Relaxed structures from a DFT study of CCHCHCHC adsorbed on Si-terminated Mo3Si(110)

They can include metastable forms and reference structures, such as a clean host or a free molecule. Learned potentials proposed many of the starting structures, and made any amorphous part.

A slab (C5H3Mo48Si24), relaxed in rev-vdW-DF2 with the first 32 atoms held:
80
Lattice="11.9807 0 0 -3.9936 11.2955 0 0 0 25" pbc="T T F"
Si 5.99 0 6
Si 9.984 1.412 6
Si 1.997 2.824 6
Si 5.99 4.236 6
Si -1.997 5.648 6
Si 1.997 7.06 6
Si 5.99 8.472 6
Si -1.997 9.884 6
Mo 0.499 0.706 6.865
Mo 3.494 0.706 6.865
Mo -0.499 3.53 6.865
Mo 8.486 3.53 6.865
Mo 4.493 6.354 6.865
Mo 7.488 6.354 6.865
Mo 0.499 9.178 6.865
Mo 3.494 9.178 6.865
Mo 7.987 0.706 7.729
Mo 5.99 2.118 7.729
Mo 3.994 3.53 7.729
Mo 1.997 4.942 7.729
Mo 0 6.354 7.729
Mo -1.997 7.766 7.729
Mo 7.987 9.178 7.729
Mo 5.99 10.589 7.729
Mo 1.498 2.118 8.594
Mo 10.483 2.118 8.594
Mo 6.489 4.942 8.594
Mo 9.485 4.942 8.594
Mo 2.496 7.766 8.594
Mo 5.491 7.766 8.594
Mo -1.498 10.589 8.594
Mo 1.498 10.589 8.594
Si 0.015 0.015 9.447
Si 3.98 1.408 9.433
Si 7.99 2.828 9.407
Si -0.006 4.234 9.438
Si 4.003 5.667 9.447
Si 7.988 7.053 9.438
Si 0.003 8.476 9.432
Si 3.995 9.87 9.433
Mo 9.427 0.612 10.319
Mo 6.552 0.795 10.312
Mo 5.422 3.444 10.319
Mo 2.531 3.625 10.325
Mo 1.443 6.277 10.344
Mo -1.446 6.427 10.309
Mo -2.55 9.101 10.344
Mo 6.567 9.242 10.325
Mo 9.973 3.497 11.117
Mo 7.96 4.92 11.117
Mo 2.014 9.194 11.138
Mo 0.01 10.611 11.138
Mo 2.008 0.742 11.172
Mo 0.006 2.131 11.181
Mo 6.001 6.363 11.181
Mo 4.024 7.788 11.172
Mo 4.445 2.063 12.113
Mo 7.529 2.175 12.101
Mo 3.576 5.007 12.095
Mo -0.413 7.887 12.139
Mo 4.457 10.526 12.113
Mo 7.522 10.689 12.095
Mo 0.408 4.951 12.184
Mo 8.526 7.683 12.184
Si 9.923 5.562 12.632
Si 6.033 0.06 12.681
Si 9.93 1.364 12.69
Si 2.04 2.94 12.709
Si 5.963 4.169 12.69
Si 2.06 7.026 12.732
Si 6.086 8.552 12.709
Si -2.049 9.932 12.732
C 0.475 6.729 13.674
C -1.801 8.339 13.674
C 0.097 6.459 15
C -1.93 7.892 15.001
H 0.725 5.792 15.606
C -1.049 6.989 15.613
H -2.767 8.262 15.606
H -1.26 6.69 16.642

A slab (C5H3Mo48Si24), relaxed in rev-vdW-DF2 with the first 32 atoms held:
80
Lattice="11.9807 0 0 -3.9936 11.2955 0 0 0 25" pbc="T T F"
Si 5.99 0 6
Si 9.984 1.412 6
Si 1.997 2.824 6
Si 5.99 4.236 6
Si -1.997 5.648 6
Si 1.997 7.06 6
Si 5.99 8.472 6
Si -1.997 9.884 6
Mo 0.499 0.706 6.865
Mo 3.494 0.706 6.865
Mo -0.499 3.53 6.865
Mo 8.486 3.53 6.865
Mo 4.493 6.354 6.865
Mo 7.488 6.354 6.865
Mo 0.499 9.178 6.865
Mo 3.494 9.178 6.865
Mo 7.987 0.706 7.729
Mo 5.99 2.118 7.729
Mo 3.994 3.53 7.729
Mo 1.997 4.942 7.729
Mo 0 6.354 7.729
Mo -1.997 7.766 7.729
Mo 7.987 9.178 7.729
Mo 5.99 10.589 7.729
Mo 1.498 2.118 8.594
Mo 10.483 2.118 8.594
Mo 6.489 4.942 8.594
Mo 9.485 4.942 8.594
Mo 2.496 7.766 8.594
Mo 5.491 7.766 8.594
Mo -1.498 10.589 8.594
Mo 1.498 10.589 8.594
Si 0.011 0.018 9.447
Si 3.984 1.406 9.437
Si 7.988 2.825 9.414
Si -0.006 4.236 9.439
Si 4.007 5.664 9.448
Si 7.99 7.054 9.438
Si 0.003 8.476 9.412
Si 3.992 9.872 9.437
Mo 9.424 0.621 10.322
Mo 6.552 0.795 10.318
Mo 5.431 3.443 10.322
Mo 2.534 3.618 10.322
Mo 1.457 6.285 10.338
Mo -2.548 9.116 10.338
Mo 6.56 9.243 10.322
Mo -1.455 6.414 10.353
Mo 9.967 3.487 11.122
Mo 7.953 4.912 11.122
Mo 2.017 9.193 11.146
Mo 0.008 10.613 11.146
Mo 2.009 0.745 11.175
Mo 0.008 2.13 11.177
Mo 6 6.366 11.178
Mo 4.026 7.79 11.176
Mo 4.442 2.065 12.117
Mo 7.528 2.175 12.113
Mo 0.411 4.901 12.138
Mo 3.584 5.016 12.084
Mo 8.477 7.668 12.139
Mo -0.401 7.904 12.08
Mo 4.459 10.524 12.117
Mo 7.529 10.698 12.083
Si 6.037 0.066 12.685
Si 9.932 1.353 12.696
Si 2.043 2.947 12.716
Si 5.952 4.167 12.696
Si 9.859 5.47 12.695
Si 6.091 8.556 12.716
Si 2.067 7.013 12.757
Si -2.064 9.934 12.756
C 0.468 6.716 13.623
C -1.812 8.327 13.623
C -0.236 5.903 14.488
C -1.737 6.016 14.546
C -2.344 7.393 14.487
H 0.247 5.222 15.202
H 8.833 7.621 15.2
H 9.776 5.354 15.286

A slab (C5H3Mo48Si24), relaxed in rev-vdW-DF2 with the first 32 atoms held:
80
Lattice="11.9807 0 0 -3.9936 11.2955 0 0 0 25" pbc="T T F"
Si 5.99 0 6
Si 9.984 1.412 6
Si 1.997 2.824 6
Si 5.99 4.236 6
Si -1.997 5.648 6
Si 1.997 7.06 6
Si 5.99 8.472 6
Si -1.997 9.884 6
Mo 0.499 0.706 6.865
Mo 3.494 0.706 6.865
Mo -0.499 3.53 6.865
Mo 8.486 3.53 6.865
Mo 4.493 6.354 6.865
Mo 7.488 6.354 6.865
Mo 0.499 9.178 6.865
Mo 3.494 9.178 6.865
Mo 7.987 0.706 7.729
Mo 5.99 2.118 7.729
Mo 3.994 3.53 7.729
Mo 1.997 4.942 7.729
Mo 0 6.354 7.729
Mo -1.997 7.766 7.729
Mo 7.987 9.178 7.729
Mo 5.99 10.589 7.729
Mo 1.498 2.118 8.594
Mo 10.483 2.118 8.594
Mo 6.489 4.942 8.594
Mo 9.485 4.942 8.594
Mo 2.496 7.766 8.594
Mo 5.491 7.766 8.594
Mo -1.498 10.589 8.594
Mo 1.498 10.589 8.594
Si 0.016 0.012 9.442
Si 3.984 1.409 9.43
Si 7.988 2.831 9.421
Si -0.003 4.228 9.424
Si 4.003 5.663 9.444
Si 7.987 7.055 9.449
Si 3.981 9.874 9.433
Si 0.005 8.47 9.457
Mo 9.421 0.619 10.315
Mo 6.546 0.795 10.321
Mo 5.43 3.451 10.322
Mo 2.552 3.619 10.317
Mo 1.443 6.277 10.317
Mo -1.44 6.424 10.318
Mo 6.56 9.253 10.313
Mo -2.532 9.097 10.354
Mo 9.968 3.518 11.129
Mo 7.95 4.928 11.148
Mo 4.003 7.789 11.145
Mo 0.004 10.621 11.146
Mo 2.003 0.748 11.161
Mo -0.002 2.133 11.163
Mo 5.987 6.37 11.175
Mo 1.978 9.183 11.171
Mo 4.429 2.063 12.112
Mo 7.522 2.189 12.1
Mo 0.383 4.865 12.131
Mo 3.53 5.037 12.11
Mo 4.444 10.535 12.11
Mo 7.508 10.689 12.078
Mo 8.458 7.703 12.159
Mo -0.474 7.788 12.247
Si 6.024 0.07 12.69
Si 9.922 1.369 12.685
Si 2.028 2.928 12.712
Si 5.917 4.177 12.696
Si 9.925 5.621 12.654
Si 2.004 7.027 12.694
Si 6.039 8.555 12.7
Si -2.045 9.968 12.716
C -0.426 6.057 13.666
C -1.808 8.456 13.736
C -0.764 6.028 15.041
C -2.108 8.088 15.054
H -0.468 5.14 15.616
H -2.814 8.702 15.627
C -1.537 6.985 15.703
H -1.786 6.812 16.753

A slab (C5H3Mo48Si24), relaxed in rev-vdW-DF2 with the first 32 atoms held:
80
Lattice="11.9807 0 0 -3.9936 11.2955 0 0 0 25" pbc="T T F"
Si 5.99 0 6
Si 9.984 1.412 6
Si 1.997 2.824 6
Si 5.99 4.236 6
Si -1.997 5.648 6
Si 1.997 7.06 6
Si 5.99 8.472 6
Si -1.997 9.884 6
Mo 0.499 0.706 6.865
Mo 3.494 0.706 6.865
Mo -0.499 3.53 6.865
Mo 8.486 3.53 6.865
Mo 4.493 6.354 6.865
Mo 7.488 6.354 6.865
Mo 0.499 9.178 6.865
Mo 3.494 9.178 6.865
Mo 7.987 0.706 7.729
Mo 5.99 2.118 7.729
Mo 3.994 3.53 7.729
Mo 1.997 4.942 7.729
Mo 0 6.354 7.729
Mo -1.997 7.766 7.729
Mo 7.987 9.178 7.729
Mo 5.99 10.589 7.729
Mo 1.498 2.118 8.594
Mo 10.483 2.118 8.594
Mo 6.489 4.942 8.594
Mo 9.485 4.942 8.594
Mo 2.496 7.766 8.594
Mo 5.491 7.766 8.594
Mo -1.498 10.589 8.594
Mo 1.498 10.589 8.594
Si 0 0.007 9.421
Si 3.991 1.404 9.425
Si 7.997 2.839 9.444
Si 0 4.231 9.448
Si 7.974 7.05 9.433
Si 0.016 8.484 9.442
Si 3.984 9.881 9.43
Si 3.999 5.646 9.457
Mo 9.424 0.627 10.322
Mo 6.545 0.795 10.317
Mo 5.436 3.453 10.317
Mo 2.553 3.6 10.319
Mo -1.427 6.429 10.313
Mo -2.56 9.091 10.315
Mo 6.546 9.266 10.321
Mo 1.462 6.274 10.354
Mo 1.981 0.695 11.128
Mo -0.038 2.104 11.148
Mo 7.997 4.965 11.145
Mo 3.997 7.797 11.147
Mo 9.98 3.546 11.175
Mo 5.971 6.359 11.172
Mo 2.003 9.22 11.162
Mo -0.002 10.605 11.163
Mo 4.376 2.042 12.133
Mo 7.524 2.214 12.11
Mo 8.438 7.711 12.11
Mo -0.479 7.865 12.077
Mo 4.429 10.535 12.111
Mo 7.522 10.661 12.1
Mo 0.47 4.879 12.158
Mo 3.518 4.963 12.248
Si 6.021 0.105 12.712
Si 9.91 1.353 12.696
Si 1.936 2.797 12.653
Si 5.998 4.203 12.694
Si -1.948 5.731 12.7
Si 1.949 7.144 12.715
Si 6.024 8.541 12.69
Si -2.059 9.841 12.685
C 3.563 3.231 13.668
C 2.18 5.631 13.735
C 3.218 3.201 15.042
C 1.875 5.261 15.051
H 3.512 2.312 15.616
H 1.167 5.874 15.622
C 2.441 4.156 15.701
H 2.185 3.982 16.748

A slab (C5H3Mo48Si24), relaxed in rev-vdW-DF2 with the first 32 atoms held:
80
Lattice="11.9807 0 0 -3.9936 11.2955 0 0 0 25" pbc="T T F"
Si 5.99 0 6
Si 9.984 1.412 6
Si 1.997 2.824 6
Si 5.99 4.236 6
Si -1.997 5.648 6
Si 1.997 7.06 6
Si 5.99 8.472 6
Si -1.997 9.884 6
Mo 0.499 0.706 6.865
Mo 3.494 0.706 6.865
Mo -0.499 3.53 6.865
Mo 8.486 3.53 6.865
Mo 4.493 6.354 6.865
Mo 7.488 6.354 6.865
Mo 0.499 9.178 6.865
Mo 3.494 9.178 6.865
Mo 7.987 0.706 7.729
Mo 5.99 2.118 7.729
Mo 3.994 3.53 7.729
Mo 1.997 4.942 7.729
Mo 0 6.354 7.729
Mo -1.997 7.766 7.729
Mo 7.987 9.178 7.729
Mo 5.99 10.589 7.729
Mo 1.498 2.118 8.594
Mo 10.483 2.118 8.594
Mo 6.489 4.942 8.594
Mo 9.485 4.942 8.594
Mo 2.496 7.766 8.594
Mo 5.491 7.766 8.594
Mo -1.498 10.589 8.594
Mo 1.498 10.589 8.594
Si 11.976 0.009 9.426
Si 3.985 1.403 9.43
Si 7.989 2.836 9.445
Si -0.006 4.218 9.444
Si 7.994 7.055 9.418
Si 0.006 8.476 9.428
Si 3.985 9.878 9.43
Si 3.989 5.646 9.454
Mo 9.386 0.646 10.317
Mo 6.516 0.823 10.333
Mo 5.422 3.472 10.347
Mo 1.469 6.234 10.329
Mo -1.41 6.421 10.317
Mo -2.555 9.089 10.318
Mo 6.546 9.273 10.317
Mo 2.554 3.589 10.353
Mo 1.966 0.648 11.145
Mo -0.029 2.084 11.142
Mo 8.024 4.965 11.134
Mo 6.028 6.427 11.126
Mo 1.997 9.163 11.108
Mo 9.98 3.52 11.193
Mo 4.003 7.759 11.169
Mo -0.005 10.58 11.158
Mo 8.453 7.692 12.107
Mo -0.429 7.83 12.095
Mo 4.423 10.526 12.101
Mo 7.526 10.671 12.104
Mo 4.428 1.993 12.157
Mo 0.484 4.806 12.216
Mo 7.435 2.23 12.293
Mo 3.564 5.039 12.297
Si 6.035 4.394 12.629
Si 9.892 1.353 12.714
Si 2.01 2.668 12.697
Si -1.916 5.7 12.707
Si 1.947 7.076 12.673
Si 6.042 8.559 12.695
Si -2.044 9.79 12.693
Si 2.042 11.244 12.673
C 6.036 2.711 13.672
C 1.845 4.231 13.689
C 4.747 2.796 14.299
C 4.241 4.197 14.537
C 2.913 4.714 14.497
H 4.453 2.033 15.039
H 2.759 5.651 15.051
H 4.915 4.808 15.153
